Relaxed crystal structures

CaCd7O8 (P-6m2), relaxed in r2SCAN:
{"group": "P-6m2", "cell": {"a": 7.757, "c": 4.737}, "sites": [["Ca", "1a", 0, 0, 0], ["Cd", "1d", "1/3", "2/3", 0.5], ["Cd", "3j", 0.5005, 0.4995, 0], ["Cd", "3k", 0.8322, 0.1678, 0.5], ["O", "1b", 0, 0, 0.5], ["O", "1c", "1/3", "2/3", 0], ["O", "3j", 0.8316, 0.1684, 0], ["O", "3k", 0.4997, 0.5003, 0.5]]}

SrZn7O8 (P3m1), relaxed in r2SCAN:
{"group": "P3m1", "cell": {"a": 6.653, "c": 5.311}, "sites": [["Sr", "1a", 0, 0, 0], ["Zn", "1b", "1/3", "2/3", 0.4888], ["Zn", "3d", 0.5002, 0.4998, 0.9879], ["Zn", "3d", 0.8265, 0.1735, 0.4961], ["O", "1a", 0, 0, 0.4534], ["O", "1b", "1/3", "2/3", 0.8699], ["O", "3d", 0.4982, 0.5018, 0.3651], ["O", "3d", 0.8127, 0.1873, 0.8598]]}

CdZn7O8 (P3m1), relaxed in r2SCAN:
{"group": "P3m1", "cell": {"a": 6.566, "c": 5.271}, "sites": [["Cd", "1a", 0, 0, 0], ["Zn", "1b", "1/3", "2/3", 0.4954], ["Zn", "3d", 0.499, 0.501, 0.9956], ["Zn", "3d", 0.8293, 0.1707, 0.4961], ["O", "1a", 0, 0, 0.418], ["O", "1b", "1/3", "2/3", 0.8742], ["O", "3d", 0.4988, 0.5012, 0.3725], ["O", "3d", 0.8208, 0.1792, 0.8681]]}
